Relaxed structures: Fm-3m ThSe(100) on Fm-3m TiC(100)

1 cell of ThSe(100) on 2 of TiC(100), with [01-1] along [001]; the film is strained by +3.2% and +3.2% in the plane and −1.0% along its normal. The learned potential PET-MAD placed the film on the substrate, for up to three pairs of terminations. DFT then relaxed up to 6 Å on each side of the interface, with the rest of the substrate held and the rest of the film rigid, and the same atoms of each slab alone.

The interface (12 C, 4 Se, 4 Th and 12 Ti atoms), relaxed in r2SCAN+rVV10:
32
Lattice="3.0589 3.0589 0 -3.0589 3.0589 0 0 0 35.84" pbc="T T F"
C -0.001 3.059 6.504
C 3.058 3.059 6.504
Ti 1.528 1.53 6.604
Ti 1.528 4.589 6.604
Ti -0.001 0.002 8.694
C 1.528 1.529 8.677
Ti -0.001 3.061 8.694
C 1.528 4.588 8.677
Ti -1.53 1.532 10.838
Ti 1.528 1.532 10.838
C 0 3.058 10.83
C 3.058 3.058 10.83
C -1.523 1.524 13.018
Ti -3.051 3.052 12.983
Ti 0.008 3.052 12.983
C -1.523 4.582 12.991
Ti -1.514 1.515 15.098
Ti -1.514 4.574 15.135
C -3.043 3.044 15.179
C 0.016 3.045 15.179
Ti -3.034 3.035 17.232
Ti 0.022 3.038 17.233
C -1.516 4.575 17.253
C -1.509 1.511 17.584
Th -1.406 1.417 20.076
Se -1.392 4.469 20.326
Th -1.271 4.302 23.24
Se 1.791 4.298 23.216
Se -1.209 3.935 26.087
Th 1.855 3.92 26.295
Th -1.136 3.48 28.862
Se 1.919 3.498 29.341

The strained slab of Fm-3m ThSe(100) alone (4 Se and 4 Th atoms), relaxed in r2SCAN+rVV10:
8
Lattice="3.0589 3.0589 0 -3.0589 3.0589 0 0 0 22.4" pbc="T T F"
Se -0.728 3.957 6.558
Th -0.73 0.918 7.093
Th -0.732 3.591 9.635
Se 2.326 3.571 9.934
Se -0.753 3.438 12.635
Th 2.311 3.424 12.843
Th -0.681 2.983 15.41
Se 2.374 3.001 15.889
